Relaxed surfaces of GeFe2O4 (Fd-3m)

Miller indices refer to the conventional cell with roughly a = 8.4 Å. A slab's termination, or an adsorbate's site, needn't be the most stable one. Unless it was free, the lattice is the bulk crystal's, which may come from another functional.

A (100) slab (16 Fe, 8 Ge and 32 O atoms, net moment 2 μB), relaxed in r2SCAN+U:
56
Lattice="0.0124 8.4116 0 -8.4257 0 0 0 0 22.6087" pbc="T T F"
Ge -1.046 1.063 6.986
O -2.016 2.026 8.147
Fe -6.33 0.116 8.182
O -0.086 0.103 8.155
Fe -4.197 2.002 8.171
O -6.354 2.123 8.235
O -8.416 4.179 8.236
Fe -1.996 4.204 8.184
O -2.116 6.348 8.233
Fe -0.105 6.333 8.177
O -4.175 8.406 8.235
O -3.953 3.959 8.325
O -6.571 6.573 8.33
Ge -7.328 3.208 9.194
Ge -3.184 7.338 9.204
Fe -0.034 0.018 10.217
Fe -2.099 2.079 10.208
Fe -4.165 4.178 10.178
O -6.249 4.284 10.201
O -4.266 6.259 10.232
Fe -6.354 6.358 10.18
O -4.232 2.12 10.339
O -8.342 2.198 10.349
O 0.01 6.3 10.341
O -2.178 8.341 10.328
O -6.3 0.001 10.359
O -2.11 4.235 10.359
Ge -5.252 1.056 11.312
Ge -1.05 5.278 11.318
O -4.198 0.022 12.282
O -6.281 2.136 12.254
Fe -8.355 2.173 12.328
O -4.132 4.14 12.308
O -8.401 4.253 12.264
O -2.086 6.33 12.286
O -6.388 6.385 12.308
O -0.065 0.02 12.39
O -2.082 2.052 12.384
Fe -6.266 4.257 12.405
Fe -4.228 6.293 12.439
Fe -2.114 8.405 12.478
Ge -3.135 3.114 13.429
Ge -7.413 7.382 13.432
O -8.237 2.292 14.132
O -2.379 8.141 14.321
Fe -6.246 2.089 14.399
O -4.223 2.137 14.396
O -2.129 4.178 14.397
Fe -0.017 4.279 14.405
O -8.391 6.305 14.407
O -6.341 8.392 14.39
O -6.294 4.236 14.524
O -4.332 6.185 14.507
Fe -2.125 6.189 14.46
Fe -4.331 8.385 14.459
Ge -5.292 5.205 15.664

A (100) slab with OH added as an adsorbate (16 Fe, 8 Ge, 1 H and 33 O atoms, net moment 1 μB), relaxed in r2SCAN+U with the first 15 atoms held:
58
Lattice="0.0124 8.4116 0 -8.4257 0 0 0 0 22.6087" pbc="T T F"
Ge -1.059 1.05 5.706
Fe -6.338 0.111 6.919
O -0.093 0.091 6.872
Fe -4.203 1.997 6.917
O -2.025 2.016 6.866
Fe -1.996 4.193 6.919
Fe -0.107 6.326 6.921
O -6.351 2.12 6.976
O -8.412 4.182 6.977
O -2.118 6.339 6.978
O -4.181 8.399 6.976
O -3.956 3.954 7.07
O -6.573 6.566 7.071
Ge -7.341 3.191 7.94
Ge -3.191 7.329 7.941
Fe -0.032 0.031 8.933
Fe -2.076 2.08 8.932
Fe -4.174 4.165 8.917
Fe -6.363 6.348 8.92
O -6.26 4.267 8.974
O -4.272 6.252 8.968
O -4.23 2.107 9.09
O -8.348 2.183 9.063
O -2.114 4.233 9.11
O 0.002 6.294 9.109
O -2.179 8.328 9.067
O -6.294 8.404 9.093
Ge -5.268 1.05 10.052
Ge -1.055 5.261 10.085
O -4.21 0.008 11.012
O -6.325 2.084 11.017
O -4.154 4.127 11.022
O 0.001 4.196 11.018
O -6.388 6.391 11.042
O -0.062 0.071 11.123
O -2.046 2.032 11.118
O -2.083 6.317 11.066
Fe -8.384 2.156 11.192
Fe -6.296 4.239 11.184
Fe -4.232 6.275 11.152
Fe -2.134 8.352 11.172
Ge -3.126 3.127 12.134
Ge -7.403 7.4 12.148
O -8.148 2.363 13.045
O -2.116 4.227 13.023
O -2.352 8.142 13.034
O -4.187 2.134 13.113
O -0.027 6.33 13.055
O -6.325 8.363 13.135
Fe -6.194 2.132 13.191
O -6.212 4.33 13.248
Fe 0.006 4.31 13.236
O -4.189 6.192 13.22
Fe -4.316 8.394 13.184
Fe -2.093 6.24 13.395
Ge -5.192 5.255 14.411
O -1.893 5.963 15.216
H -1.409 6.654 15.679

A (100) slab with OH added as an adsorbate (16 Fe, 8 Ge, 1 H and 33 O atoms, net moment 1 μB), relaxed in r2SCAN+U with the first 15 atoms held:
58
Lattice="0.0124 8.4116 0 -8.4257 0 0 0 0 22.6087" pbc="T T F"
Ge -1.059 1.05 5.706
Fe -6.338 0.111 6.919
O -0.093 0.091 6.872
Fe -4.203 1.997 6.917
O -2.025 2.016 6.866
Fe -1.996 4.193 6.919
Fe -0.107 6.326 6.921
O -6.351 2.12 6.976
O -8.412 4.182 6.977
O -2.118 6.339 6.978
O -4.181 8.399 6.976
O -3.956 3.954 7.07
O -6.573 6.566 7.071
Ge -7.341 3.191 7.94
Ge -3.191 7.329 7.941
Fe -0.025 0.035 8.936
Fe -2.073 2.086 8.932
Fe -4.176 4.163 8.919
Fe -6.368 6.351 8.921
O -6.26 4.269 8.972
O -4.267 6.254 8.976
O -6.303 0 9.09
O -4.223 2.109 9.087
O -8.35 2.185 9.061
O -2.113 4.239 9.111
O -0.01 6.299 9.108
O -2.176 8.321 9.073
Ge -5.266 1.058 10.053
Ge -1.047 5.253 10.087
O -4.2 0.026 11.011
O -6.322 2.092 11.015
O -4.146 4.122 11.022
O 0.003 4.194 11.021
O -6.398 6.396 11.014
O -0.065 0.068 11.122
O -2.044 2.039 11.128
Fe -4.253 6.287 11.147
O -2.079 6.301 11.099
Fe -8.375 2.15 11.201
Fe -6.289 4.242 11.193
Fe -2.138 8.378 11.157
Ge -3.127 3.133 12.144
Ge -7.385 7.404 12.153
O -8.162 2.362 13.046
O -2.113 4.237 13.043
O -2.341 8.09 13.013
O -4.167 2.12 13.12
O -8.369 6.327 13.099
O -6.317 8.405 13.108
Fe -6.192 2.129 13.197
Fe -8.395 4.322 13.228
O -6.209 4.281 13.249
O -4.342 6.236 13.166
Fe -2.12 6.214 13.186
Fe -4.309 8.379 13.201
Ge -5.223 5.274 14.399
O -2.124 6.207 15.017
H -1.375 6.747 15.298

A (100) slab with OH added as an adsorbate (16 Fe, 8 Ge, 1 H and 33 O atoms, net moment 1 μB), relaxed in r2SCAN+U with the first 15 atoms held:
58
Lattice="0.0124 8.4116 0 -8.4257 0 0 0 0 22.6087" pbc="T T F"
Ge -1.059 1.05 5.706
Fe -6.338 0.111 6.919
O -0.093 0.091 6.872
Fe -4.203 1.997 6.917
O -2.025 2.016 6.866
Fe -1.996 4.193 6.919
Fe -0.107 6.326 6.921
O -6.351 2.12 6.976
O -8.412 4.182 6.977
O -2.118 6.339 6.978
O -4.181 8.399 6.976
O -3.956 3.954 7.07
O -6.573 6.566 7.071
Ge -7.341 3.191 7.94
Ge -3.191 7.329 7.941
Fe -0.032 0.033 8.932
Fe -2.077 2.083 8.934
Fe -4.174 4.165 8.918
Fe -6.366 6.349 8.921
O -6.261 4.268 8.974
O -4.272 6.254 8.971
O -4.23 2.108 9.091
O -8.348 2.185 9.063
O -2.114 4.235 9.107
O 0.001 6.297 9.109
O -2.18 8.329 9.067
O -6.295 8.406 9.094
Ge -5.269 1.053 10.052
Ge -1.057 5.264 10.084
O -4.21 0.012 11.012
O -6.326 2.086 11.018
O -4.151 4.13 11.024
O -0.003 4.199 11.019
O -6.391 6.393 11.044
O -0.064 0.074 11.123
O -2.048 2.039 11.123
Fe -4.23 6.279 11.15
O -2.086 6.321 11.064
Fe -8.385 2.159 11.193
Fe -6.295 4.24 11.184
Fe -2.136 8.355 11.172
Ge -3.125 3.135 12.141
Ge -7.406 7.403 12.151
O -8.151 2.364 13.045
O -2.118 4.235 13.038
O -2.352 8.148 13.034
O -4.191 2.138 13.113
O -0.033 6.334 13.058
O -6.326 8.367 13.134
Fe -6.197 2.137 13.192
O -6.215 4.338 13.247
Fe 0.007 4.314 13.229
O -4.191 6.201 13.212
Fe -4.317 8.401 13.181
Fe -2.099 6.249 13.407
Ge -5.199 5.273 14.409
O -1.954 6.022 15.24
H -1.538 6.746 15.716

A (100) slab with O added as an adsorbate (16 Fe, 8 Ge and 33 O atoms, net moment 2 μB), relaxed in r2SCAN+U with the first 15 atoms held:
57
Lattice="0.0124 8.4116 0 -8.4257 0 0 0 0 22.6087" pbc="T T F"
Ge -1.059 1.05 5.706
Fe -6.338 0.111 6.919
O -0.093 0.091 6.872
Fe -4.203 1.997 6.917
O -2.025 2.016 6.866
Fe -1.996 4.193 6.919
Fe -0.107 6.326 6.921
O -6.351 2.12 6.976
O -8.412 4.182 6.977
O -2.118 6.339 6.978
O -4.181 8.399 6.976
O -3.956 3.954 7.07
O -6.573 6.566 7.071
Ge -7.341 3.191 7.94
Ge -3.191 7.329 7.941
Fe -0.043 0.039 8.941
Fe -2.076 2.077 8.944
Fe -4.123 4.183 8.923
O -6.242 4.272 8.94
Fe -6.34 6.37 8.911
O -4.271 6.245 8.964
O -4.223 2.115 9.109
O -8.35 2.199 9.074
O -2.089 4.226 9.102
O 0.008 6.3 9.13
O -2.192 8.339 9.075
O -6.292 8.409 9.082
Ge -5.257 1.036 10.054
Ge -1.061 5.273 10.101
O -4.227 0.002 11.048
O -6.341 2.056 11
Fe -6.294 4.191 10.998
O -2.162 6.313 11.019
O -6.355 6.413 11.023
O -0.092 0.092 11.128
O -4.064 4.141 11.074
O -0.018 4.206 11.051
O -2.04 2.037 11.168
Fe -8.407 2.193 11.221
Fe -2.169 8.364 11.214
Fe -4.284 6.239 11.256
Ge -7.423 7.397 12.114
Ge -3.087 3.124 12.227
O -6.207 4.18 12.947
O -0.069 6.269 12.889
Fe -6.189 2.06 13.145
O -8.169 2.451 13.085
O -2.428 8.096 13.061
O -6.39 8.379 13.125
O -4.169 2.117 13.157
O -2.015 4.186 13.156
Fe -2.217 6.157 13.227
Fe -4.375 8.345 13.249
Fe -8.208 4.374 13.421
O -4.471 6.233 13.497
Ge -5.573 5.07 14.398
O -7.26 5.088 15

A (100) slab with O added as an adsorbate (16 Fe, 8 Ge and 33 O atoms, net moment 2 μB), relaxed in r2SCAN+U with the first 15 atoms held:
57
Lattice="0.0124 8.4116 0 -8.4257 0 0 0 0 22.6087" pbc="T T F"
Ge -1.059 1.05 5.706
Fe -6.338 0.111 6.919
O -0.093 0.091 6.872
Fe -4.203 1.997 6.917
O -2.025 2.016 6.866
Fe -1.996 4.193 6.919
Fe -0.107 6.326 6.921
O -6.351 2.12 6.976
O -8.412 4.182 6.977
O -2.118 6.339 6.978
O -4.181 8.399 6.976
O -3.956 3.954 7.07
O -6.573 6.566 7.071
Ge -7.341 3.191 7.94
Ge -3.191 7.329 7.941
Fe -0.029 0.024 8.929
Fe -2.085 2.084 8.934
Fe -4.169 4.167 8.924
Fe -6.358 6.349 8.921
O -6.259 4.262 8.982
O -4.274 6.252 8.978
O -2.181 8.351 9.047
O -4.237 2.116 9.091
O -8.353 2.189 9.063
O -2.105 4.212 9.101
O -8.408 6.276 9.097
O -6.294 8.408 9.097
Ge -5.273 1.06 10.056
Ge -1.04 5.243 10.069
O -4.21 0.033 11.017
O -6.334 2.091 11.02
O -2.091 6.337 10.961
O -0.07 0.066 11.101
O -2.06 2.056 11.146
O -4.138 4.126 11.057
O -0.026 4.192 11.069
O -6.409 6.378 11.053
Fe -2.152 8.386 11.145
Fe -8.398 2.158 11.166
Fe -6.297 4.239 11.195
Fe -4.244 6.283 11.19
Ge -7.445 7.375 12.149
Ge -3.139 3.143 12.192
O -8.2 2.303 13.033
O -0.14 6.291 12.993
O -2.274 8.156 13.022
O -4.188 2.111 13.138
O -2.055 4.224 13.089
Fe -2.124 6.268 13.114
O -6.348 8.323 13.13
Fe -6.211 2.083 13.182
O -6.384 4.277 13.217
O -3.933 6.259 13.175
Fe -4.311 8.327 13.197
Fe -0.056 4.192 13.403
Ge -6.273 4.869 14.988
O -7.993 4.509 15.195

A (100) slab with O added as an adsorbate (16 Fe, 8 Ge and 33 O atoms, net moment 2 μB), relaxed in r2SCAN+U with the first 15 atoms held:
57
Lattice="0.0124 8.4116 0 -8.4257 0 0 0 0 22.6087" pbc="T T F"
Ge -1.059 1.05 5.706
Fe -6.338 0.111 6.919
O -0.093 0.091 6.872
Fe -4.203 1.997 6.917
O -2.025 2.016 6.866
Fe -1.996 4.193 6.919
Fe -0.107 6.326 6.921
O -6.351 2.12 6.976
O -8.412 4.182 6.977
O -2.118 6.339 6.978
O -4.181 8.399 6.976
O -3.956 3.954 7.07
O -6.573 6.566 7.071
Ge -7.341 3.191 7.94
Ge -3.191 7.329 7.941
Fe -0.03 0.028 8.934
Fe -2.085 2.085 8.931
Fe -4.163 4.165 8.923
Fe -6.36 6.353 8.921
O -6.262 4.267 8.976
O -4.271 6.254 8.983
O -4.238 2.108 9.083
O -8.352 2.2 9.072
O -2.095 4.232 9.105
O 0.005 6.279 9.107
O -2.175 8.335 9.055
O -6.297 8.406 9.086
Ge -5.274 1.053 10.051
Ge -1.038 5.247 10.086
O -4.212 0.035 11.016
O -6.338 2.079 11.012
O -4.125 4.112 11.014
O -2.086 6.327 11.031
O -6.42 6.386 11.036
O -0.057 0.075 11.105
O -2.047 2.065 11.115
O -0.016 4.206 11.099
Fe -2.165 0.007 11.159
Fe -8.387 2.142 11.179
Fe -6.266 4.227 11.157
Fe -4.281 6.286 11.193
Ge -3.141 3.133 12.17
Ge -7.424 7.384 12.16
O -8.198 2.402 13.033
O -2.096 4.246 13.031
O -0.098 6.281 13.013
O -2.185 8.196 13.014
O -4.162 2.068 13.111
O -6.137 4.215 13.13
Fe -2.155 6.25 13.08
O -6.377 8.358 13.147
Fe -6.203 2.066 13.183
O -4.04 6.357 13.173
Fe -4.256 8.382 13.209
Fe -8.397 4.28 13.256
Ge -6.099 4.824 14.842
O -7.845 4.467 14.998

A (100) slab with O added as an adsorbate (16 Fe, 8 Ge and 33 O atoms), relaxed in r2SCAN+U with the first 15 atoms held:
57
Lattice="0.0124 8.4116 0 -8.4257 0 0 0 0 22.6087" pbc="T T F"
Ge -1.059 1.05 5.706
Fe -6.338 0.111 6.919
O -0.093 0.091 6.872
Fe -4.203 1.997 6.917
O -2.025 2.016 6.866
Fe -1.996 4.193 6.919
Fe -0.107 6.326 6.921
O -6.351 2.12 6.976
O -8.412 4.182 6.977
O -2.118 6.339 6.978
O -4.181 8.399 6.976
O -3.956 3.954 7.07
O -6.573 6.566 7.071
Ge -7.341 3.191 7.94
Ge -3.191 7.329 7.941
Fe -0.029 0.022 8.931
Fe -2.084 2.089 8.928
Fe -4.168 4.169 8.925
Fe -6.36 6.35 8.921
O -6.258 4.265 8.977
O -4.27 6.254 8.985
O -4.234 2.117 9.083
O -8.355 2.187 9.058
O -2.106 4.231 9.106
O 0.006 6.277 9.103
O -2.178 8.337 9.056
O -6.293 8.408 9.09
Ge -5.272 1.062 10.048
Ge -1.03 5.236 10.082
O -4.208 0.041 11.008
O -6.332 2.094 11.009
O -2.078 6.319 11.031
O -6.416 6.378 11.035
Fe -2.167 0.01 11.144
O -0.065 0.061 11.095
O -2.054 2.065 11.121
O -4.128 4.119 11.052
O -0.011 4.182 11.064
Fe -8.387 2.148 11.161
Fe -6.284 4.237 11.191
Fe -4.273 6.29 11.2
Ge -3.133 3.13 12.188
Ge -7.434 7.373 12.151
O -8.196 2.286 13.026
O -0.093 6.275 13.006
O -2.267 8.196 13.004
O -4.182 2.111 13.137
O -2.024 4.209 13.064
Fe -2.138 6.256 13.075
O -6.343 8.334 13.119
Fe -6.2 2.065 13.176
O -6.371 4.25 13.208
O -4.009 6.252 13.18
Fe -4.301 8.308 13.2
Fe -0.015 4.172 13.403
Ge -6.233 4.859 14.972
O -7.957 4.497 15.193

A (100) slab with O added as an adsorbate (16 Fe, 8 Ge and 33 O atoms), relaxed in r2SCAN+U with the first 15 atoms held:
57
Lattice="0.0124 8.4116 0 -8.4257 0 0 0 0 22.6087" pbc="T T F"
Ge -1.059 1.05 5.706
Fe -6.338 0.111 6.919
O -0.093 0.091 6.872
Fe -4.203 1.997 6.917
O -2.025 2.016 6.866
Fe -1.996 4.193 6.919
Fe -0.107 6.326 6.921
O -6.351 2.12 6.976
O -8.412 4.182 6.977
O -2.118 6.339 6.978
O -4.181 8.399 6.976
O -3.956 3.954 7.07
O -6.573 6.566 7.071
Ge -7.341 3.191 7.94
Ge -3.191 7.329 7.941
Fe -0.028 0.026 8.926
Fe -2.089 2.087 8.929
Fe -4.168 4.165 8.924
Fe -6.357 6.348 8.922
O -6.257 4.262 8.979
O -4.266 6.248 8.983
O -6.302 0 9.092
O -4.239 2.111 9.092
O -8.357 2.19 9.057
O -2.11 4.226 9.106
O -8.414 6.281 9.098
O -2.186 8.344 9.057
Ge -5.291 1.074 10.054
Ge -1.043 5.254 10.08
O -4.219 0.047 11.036
O -6.347 2.109 11.011
O -2.089 6.328 11.003
O -6.387 6.385 11.015
O -0.054 0.068 11.095
O -2.062 2.051 11.114
O -4.137 4.094 11.077
O -0.032 4.198 11.072
Fe -2.101 8.365 11.147
Fe -8.406 2.164 11.16
Fe -6.298 4.25 11.2
Fe -4.227 6.241 11.195
Ge -7.4 7.377 12.139
Ge -3.133 3.092 12.19
O -8.246 2.334 13.023
O -0.026 6.305 13.016
O -2.339 8.268 13.004
O -6.327 0.009 13.056
O -4.221 2.038 13.109
O -2.105 4.183 13.114
Fe -4.294 8.36 13.069
Fe -6.268 2.134 13.191
O -6.375 4.259 13.219
Fe -2.186 6.247 13.206
O -4.25 6.491 13.181
Fe -0.07 4.237 13.383
Ge -6.291 4.936 14.965
O -8.003 4.525 15.178

A (100) slab with O2H added as an adsorbate (16 Fe, 8 Ge, 1 H and 34 O atoms, net moment 1 μB), relaxed in r2SCAN+U with the first 15 atoms held:
59
Lattice="0.0124 8.4116 0 -8.4257 0 0 0 0 22.6087" pbc="T T F"
Ge -1.059 1.05 5.706
Fe -6.338 0.111 6.919
O -0.093 0.091 6.872
Fe -4.203 1.997 6.917
O -2.025 2.016 6.866
Fe -1.996 4.193 6.919
Fe -0.107 6.326 6.921
O -6.351 2.12 6.976
O -8.412 4.182 6.977
O -2.118 6.339 6.978
O -4.181 8.399 6.976
O -3.956 3.954 7.07
O -6.573 6.566 7.071
Ge -7.341 3.191 7.94
Ge -3.191 7.329 7.941
Fe -0.043 0.027 8.935
Fe -2.087 2.072 8.932
Fe -4.164 4.169 8.919
Fe -6.353 6.355 8.919
O -6.264 4.267 8.974
O -4.269 6.251 8.972
O -6.318 0 9.09
O -4.239 2.109 9.09
O -8.353 2.201 9.075
O -2.097 4.222 9.112
O 0.008 6.283 9.115
O -2.181 8.333 9.062
Ge -5.275 1.051 10.054
Ge -1.062 5.27 10.091
O -4.217 0.018 11.016
O -6.341 2.085 11.011
O -4.145 4.123 11.011
O -2.109 6.325 11.033
O -6.373 6.398 11.021
O -0.066 0.075 11.125
O -2.054 2.031 11.114
Fe -6.28 4.232 11.149
O -0.021 4.221 11.094
Fe -8.395 2.143 11.175
Fe -4.229 6.277 11.196
Fe -2.15 8.357 11.205
Ge -3.148 3.108 12.133
Ge -7.384 7.402 12.134
O -8.192 2.43 13.028
O -8.395 6.312 13.044
O -4.218 2.129 13.111
O -2.159 4.186 13.065
O -2.364 8.165 13.053
O -6.347 8.408 13.116
Fe -6.229 2.143 13.191
O -6.221 4.304 13.184
Fe -0.009 4.343 13.176
Fe -4.327 8.398 13.197
O -4.307 6.238 13.253
Fe -2.093 6.215 13.311
Ge -5.264 5.224 14.39
O -0.075 4.462 15.044
O -1.246 5.182 15.393
H -1.871 4.452 15.535

A (100) slab with O2H added as an adsorbate (16 Fe, 8 Ge, 1 H and 34 O atoms, net moment 1 μB), relaxed in r2SCAN+U with the first 15 atoms held:
59
Lattice="0.0124 8.4116 0 -8.4257 0 0 0 0 22.6087" pbc="T T F"
Ge -1.059 1.05 5.706
Fe -6.338 0.111 6.919
O -0.093 0.091 6.872
Fe -4.203 1.997 6.917
O -2.025 2.016 6.866
Fe -1.996 4.193 6.919
Fe -0.107 6.326 6.921
O -6.351 2.12 6.976
O -8.412 4.182 6.977
O -2.118 6.339 6.978
O -4.181 8.399 6.976
O -3.956 3.954 7.07
O -6.573 6.566 7.071
Ge -7.341 3.191 7.94
Ge -3.191 7.329 7.941
Fe -0.042 0.022 8.933
Fe -2.086 2.073 8.93
Fe -4.167 4.172 8.919
Fe -6.355 6.351 8.917
O -6.259 4.265 8.967
O -4.27 6.252 8.974
O -4.235 2.113 9.092
O -8.352 2.19 9.067
O -2.106 4.221 9.115
O 0.008 6.284 9.117
O -2.183 8.334 9.062
O -6.303 8.411 9.095
Ge -5.272 1.055 10.052
Ge -1.058 5.262 10.094
O -4.218 0.022 11.02
O -6.331 2.104 11.009
O -4.151 4.124 11.039
O -2.112 6.323 11.028
O -6.367 6.381 11.025
O -0.064 0.072 11.117
O -2.052 2.028 11.115
O -0.018 4.2 11.068
Fe -8.398 2.155 11.165
Fe -6.293 4.244 11.153
Fe -4.222 6.277 11.192
Fe -2.144 8.344 11.201
Ge -3.125 3.113 12.135
Ge -7.394 7.391 12.129
O -8.176 2.376 13.028
O -2.069 4.192 13.011
O -8.402 6.29 13.011
O -4.205 2.164 13.132
O -2.382 8.171 13.053
O -6.337 8.39 13.106
Fe -6.211 2.124 13.177
O -6.361 4.317 13.244
Fe -4.33 8.393 13.192
Fe -0.037 4.274 13.328
O -4.324 6.188 13.254
Fe -2.088 6.236 13.361
Ge -5.341 5.269 14.41
O -0.307 4.571 15.207
O -1.409 5.512 15.362
H -2.043 4.952 15.834

A (100) slab with O2H added as an adsorbate (16 Fe, 8 Ge, 1 H and 34 O atoms, net moment 1 μB), relaxed in r2SCAN+U with the first 15 atoms held:
59
Lattice="0.0124 8.4116 0 -8.4257 0 0 0 0 22.6087" pbc="T T F"
Ge -1.059 1.05 5.706
Fe -6.338 0.111 6.919
O -0.093 0.091 6.872
Fe -4.203 1.997 6.917
O -2.025 2.016 6.866
Fe -1.996 4.193 6.919
Fe -0.107 6.326 6.921
O -6.351 2.12 6.976
O -8.412 4.182 6.977
O -2.118 6.339 6.978
O -4.181 8.399 6.976
O -3.956 3.954 7.07
O -6.573 6.566 7.071
Ge -7.341 3.191 7.94
Ge -3.191 7.329 7.941
Fe -0.046 0.02 8.931
Fe -2.092 2.067 8.931
Fe -4.169 4.172 8.919
Fe -6.351 6.352 8.918
O -6.259 4.266 8.966
O -4.271 6.251 8.974
O -4.241 2.112 9.093
O -8.353 2.193 9.07
O -2.105 4.217 9.113
O -8.413 6.282 9.114
O -2.182 8.334 9.058
O -6.307 8.41 9.098
Ge -5.274 1.053 10.056
Ge -1.07 5.274 10.085
O -4.224 0.017 11.021
O -6.338 2.107 11.008
O -4.15 4.123 11.036
O -2.108 6.33 11.019
O -6.368 6.38 11.035
O -0.061 0.07 11.121
O -2.052 2.021 11.109
O -0.018 4.216 11.069
Fe -8.402 2.14 11.151
Fe -6.281 4.247 11.154
Fe -4.204 6.272 11.204
Fe -2.144 8.326 11.212
Ge -3.124 3.111 12.135
Ge -7.389 7.4 12.137
O -8.193 2.407 13.018
O -2.063 4.193 12.985
O -8.391 6.309 13.049
O -4.222 2.17 13.118
O -2.392 8.183 13.052
O -6.343 8.409 13.114
Fe -4.345 0 13.195
Fe -6.222 2.153 13.18
Fe -0.097 4.307 13.2
O -6.401 4.337 13.263
O -4.329 6.196 13.265
Fe -2.112 6.288 13.613
Ge -5.421 5.37 14.408
O -0.507 4.658 15.227
O -1.661 5.56 15.39
H -8.25 5.169 15.686

A (100) slab with O2H added as an adsorbate (16 Fe, 8 Ge, 1 H and 34 O atoms, net moment 1 μB), relaxed in r2SCAN+U with the first 15 atoms held:
59
Lattice="0.0124 8.4116 0 -8.4257 0 0 0 0 22.6087" pbc="T T F"
Ge -1.059 1.05 5.706
Fe -6.338 0.111 6.919
O -0.093 0.091 6.872
Fe -4.203 1.997 6.917
O -2.025 2.016 6.866
Fe -1.996 4.193 6.919
Fe -0.107 6.326 6.921
O -6.351 2.12 6.976
O -8.412 4.182 6.977
O -2.118 6.339 6.978
O -4.181 8.399 6.976
O -3.956 3.954 7.07
O -6.573 6.566 7.071
Ge -7.341 3.191 7.94
Ge -3.191 7.329 7.941
Fe -0.031 0.035 8.932
Fe -2.075 2.085 8.93
Fe -4.176 4.168 8.917
Fe -6.363 6.348 8.919
O -6.261 4.268 8.973
O -4.273 6.254 8.967
O -4.228 2.109 9.095
O -8.348 2.186 9.063
O -2.113 4.236 9.116
O 0.002 6.298 9.116
O -2.18 8.33 9.067
O -6.295 8.407 9.092
Ge -5.27 1.053 10.052
Ge -1.047 5.257 10.094
O -4.211 0.004 11.009
O -6.325 2.086 11.02
O -4.163 4.139 11.024
O 0.006 4.196 11.027
O -6.381 6.397 11.04
O -0.064 0.082 11.115
O -2.053 2.035 11.116
O -2.087 6.319 11.067
Fe -8.387 2.176 11.201
Fe -6.308 4.244 11.191
Fe -4.238 6.275 11.155
Fe -2.133 8.364 11.165
Ge -3.136 3.129 12.127
Ge -7.407 7.407 12.137
O -2.125 4.229 13.006
O -0.037 6.328 13.014
O -2.353 8.141 13.029
O -4.192 2.13 13.105
O -8.147 2.35 13.052
O -6.324 8.355 13.134
Fe -6.198 2.128 13.192
O -4.169 6.201 13.249
Fe -4.317 8.396 13.177
O -6.208 4.333 13.254
Fe -2.07 6.242 13.33
Fe -0.017 4.282 13.363
Ge -5.203 5.264 14.412
O -1.807 5.935 15.209
O -0.687 5.017 15.363
H -0.048 5.602 15.793

A (100) slab with OH added as an adsorbate (16 Fe, 8 Ge, 1 H and 33 O atoms, net moment 1 μB), relaxed in r2SCAN+U with the first 15 atoms held:
58
Lattice="0.0124 8.4116 0 -8.4257 0 0 0 0 22.6087" pbc="T T F"
Ge -1.059 1.05 5.706
Fe -6.338 0.111 6.919
O -0.093 0.091 6.872
Fe -4.203 1.997 6.917
O -2.025 2.016 6.866
Fe -1.996 4.193 6.919
Fe -0.107 6.326 6.921
O -6.351 2.12 6.976
O -8.412 4.182 6.977
O -2.118 6.339 6.978
O -4.181 8.399 6.976
O -3.956 3.954 7.07
O -6.573 6.566 7.071
Ge -7.341 3.191 7.94
Ge -3.191 7.329 7.941
Fe -2.086 2.081 8.941
Fe -4.176 4.163 8.915
Fe -6.363 6.353 8.916
Fe -0.033 0.04 8.958
O -8.351 2.184 9.042
O -6.257 4.273 8.953
O -4.274 6.249 8.969
O -4.236 2.099 9.1
O -2.118 4.229 9.116
O 0 6.307 9.088
O -2.194 8.332 9.08
O -6.282 8.409 9.126
Ge -5.231 1.025 10.091
Ge -1.055 5.278 10.067
O -2.122 6.309 11.033
O -2.16 2.022 11.137
O -6.247 2.095 11.076
Fe -0.012 2.136 11.14
O -4.192 4.127 11.06
Fe -6.328 4.239 11.136
O -8.418 4.29 11.051
O -6.386 6.371 11.059
O -4.195 8.401 11.095
O -0.088 8.369 11.149
Fe -4.251 6.274 11.159
Fe -2.146 8.381 11.2
Ge -3.183 3.096 12.161
Ge -7.408 7.372 12.167
O -6.312 0.048 13.03
O -4.26 2.038 13.098
Fe -6.275 2.055 13.07
O -8.109 2.343 13.136
O -2.192 4.158 13.147
O -2.37 8.12 13.076
Fe -8.392 4.283 13.204
Fe -2.104 6.161 13.191
O -8.341 6.298 13.198
O -4.372 6.292 13.236
O -6.136 4.13 13.277
Fe -4.25 8.364 13.448
Ge -5.211 5.199 14.421
O -4.54 0.1 15.27
H -3.834 0.512 15.776

A (100) slab with O added as an adsorbate (16 Fe, 8 Ge and 33 O atoms, net moment 2 μB), relaxed in r2SCAN+U with the first 15 atoms held:
57
Lattice="0.0124 8.4116 0 -8.4257 0 0 0 0 22.6087" pbc="T T F"
Ge -1.059 1.05 5.706
Fe -6.338 0.111 6.919
O -0.093 0.091 6.872
Fe -4.203 1.997 6.917
O -2.025 2.016 6.866
Fe -1.996 4.193 6.919
Fe -0.107 6.326 6.921
O -6.351 2.12 6.976
O -8.412 4.182 6.977
O -2.118 6.339 6.978
O -4.181 8.399 6.976
O -3.956 3.954 7.07
O -6.573 6.566 7.071
Ge -7.341 3.191 7.94
Ge -3.191 7.329 7.941
Fe -0.039 0.022 8.935
Fe -2.09 2.07 8.933
Fe -4.169 4.171 8.918
Fe -6.356 6.363 8.921
O -6.262 4.264 8.975
O -4.274 6.252 8.971
O -6.312 0.013 9.108
O -4.251 2.114 9.112
O -8.336 2.182 9.072
O -2.112 4.217 9.092
O 0.007 6.288 9.094
O -2.182 8.334 9.062
Ge -5.266 1.048 10.088
Ge -1.056 5.255 10.056
O -4.13 4.144 11.023
O -0.024 4.187 11.012
O -2.088 6.314 11.018
O -6.404 6.392 11.02
O -4.192 8.411 11.019
O -0.076 0.061 11.127
O -2.044 2.04 11.126
O -6.316 2.076 11.103
Fe -6.298 4.251 11.148
Fe -8.395 2.143 11.162
Fe -4.245 6.283 11.194
Fe -2.148 8.36 11.199
Ge -3.137 3.124 12.141
Ge -7.411 7.384 12.156
O -4.245 2.112 13.038
O -8.11 2.348 13.014
O -2.362 8.151 13.043
O -2.126 4.165 13.117
O -8.409 6.311 13.11
O -6.32 8.368 13.087
Fe -6.227 2.114 13.2
Fe -8.396 4.308 13.202
O -6.24 4.32 13.176
Fe -2.126 6.186 13.202
Fe -4.319 8.384 13.234
O -4.288 6.2 13.26
Ge -5.264 5.2 14.401
O -6.186 2.105 14.971
